Relaxed point defects in Sc5PdGe2 (Cmcm)

Each is one defect in a periodic cell, named by the atoms that it adds and removes. Nearby atoms may have rearranged, and its site needn't be the most stable one. Unless it was free, the lattice is the bulk crystal's, which may come from another functional.

One interstitial N atom (Ge12NPd6Sc30), relaxed in r2SCAN with the lattice free:
49
Lattice="0 7.7611 -5.9088 7.0299 3.8911 -11.8029 -7.0299 3.8911 -11.8029" pbc="T T T"
Pd 0 10.988 -25.07
Sc 0 13.628 -25.044
Sc 0 9.775 -22.147
Pd 0 12.384 -22.127
Sc -2.451 11.671 -20.663
Sc 2.452 11.671 -20.663
Sc -1.671 8.831 -19.166
Sc 1.671 8.831 -19.166
Pd 0 10.995 -19.245
Ge -4.285 10.203 -19.149
Ge 4.286 10.203 -19.149
Sc -4.598 7.761 -17.716
Sc 4.599 7.761 -17.716
Sc -5.344 10.677 -16.252
Sc 5.344 10.676 -16.252
Ge -4.297 5.43 -16.208
Ge 4.297 5.43 -16.208
Ge -2.775 9.327 -16.245
Ge 2.775 9.327 -16.245
Sc -1.599 6.875 -16.104
Sc 1.599 6.875 -16.104
Sc 0 9.646 -16.083
Sc -4.626 7.813 -14.758
N 0 7.813 -14.758
Sc 4.627 7.813 -14.758
Sc 0 5.981 -13.434
Sc -1.599 8.752 -13.412
Sc 1.599 8.752 -13.412
Sc -5.344 4.95 -13.264
Sc 5.344 4.95 -13.264
Ge -2.775 6.3 -13.271
Ge 2.775 6.3 -13.271
Ge -4.297 10.197 -13.308
Ge 4.297 10.197 -13.308
Sc -2.34 3.933 -11.804
Sc 2.341 3.933 -11.804
Sc -4.598 7.866 -11.8
Sc 4.599 7.865 -11.8
Ge -4.285 5.424 -10.367
Ge 4.286 5.424 -10.367
Sc -1.671 6.796 -10.35
Sc 1.671 6.796 -10.35
Pd 0 4.632 -10.272
Sc -2.451 3.956 -8.853
Sc 2.452 3.956 -8.853
Pd 0 3.243 -7.39
Sc 0 5.851 -7.37
Sc 0 1.999 -4.472
Pd 0 4.639 -4.446
